Relaxed crystal structures

TlLaF6 (P21/m), relaxed in r2SCAN:
{"group": "P2_1/m", "cell": {"a": 6.511, "b": 7.166, "c": 4.587, "beta": 93.55}, "sites": [["La", "2e", 0.359, 0.25, 0.0526], ["Tl", "2e", 0.8692, 0.25, 0.4457], ["F", "2e", 0.5403, 0.25, 0.5802], ["F", "2e", 0.0041, 0.25, 0.8867], ["F", "4f", 0.1516, 0.0706, 0.3774], ["F", "4f", 0.6775, 0.0669, 0.1308]]}

LaLuF6 (P21/m), relaxed in r2SCAN:
{"group": "P2_1/m", "cell": {"a": 6.579, "b": 7.054, "c": 4.448, "beta": 93.32}, "sites": [["La", "2e", 0.3602, 0.25, 0.0577], ["Lu", "2e", 0.8723, 0.25, 0.439], ["F", "2e", 0.5474, 0.25, 0.5824], ["F", "2e", -0.0035, 0.25, 0.9077], ["F", "4f", 0.1516, 0.0663, 0.3923], ["F", "4f", 0.6774, 0.0672, 0.1261]]}

TlLaF6 (Pmn21), relaxed in r2SCAN:
{"group": "Pmn2_1", "cell": {"a": 7.073, "b": 6.4, "c": 4.785}, "sites": [["La", "2a", 0, 0.1237, 0.055], ["Tl", "2a", 0, 0.6027, 0.4641], ["F", "2a", 0, 0.2682, 0.5724], ["F", "2a", 0, 0.7872, 0.8399], ["F", "4b", 0.1846, 0.8838, 0.3485], ["F", "4b", 0.1849, 0.4411, 0.141]]}

LaLuF6 (Pmn21), relaxed in r2SCAN:
{"group": "Pmn2_1", "cell": {"a": 6.95, "b": 6.4, "c": 4.757}, "sites": [["La", "2a", 0, 0.1235, 0.055], ["Lu", "2a", 0, 0.6034, 0.4621], ["F", "2a", 0, 0.273, 0.5734], ["F", "2a", 0, 0.7855, 0.8423], ["F", "4b", 0.1835, 0.8795, 0.3468], ["F", "4b", 0.1912, 0.4419, 0.1408]]}

LaYF6 (Pmn21), relaxed in r2SCAN:
{"group": "Pmn2_1", "cell": {"a": 7.108, "b": 6.677, "c": 4.435}, "sites": [["La", "2a", 0, 0.12, 0.057], ["Y", "2a", 0, 0.6133, 0.4343], ["F", "2a", 0, 0.2835, 0.5727], ["F", "2a", 0, 0.7548, 0.9173], ["F", "4b", 0.1775, 0.9031, 0.3982], ["F", "4b", 0.1908, 0.425, 0.1185]]}
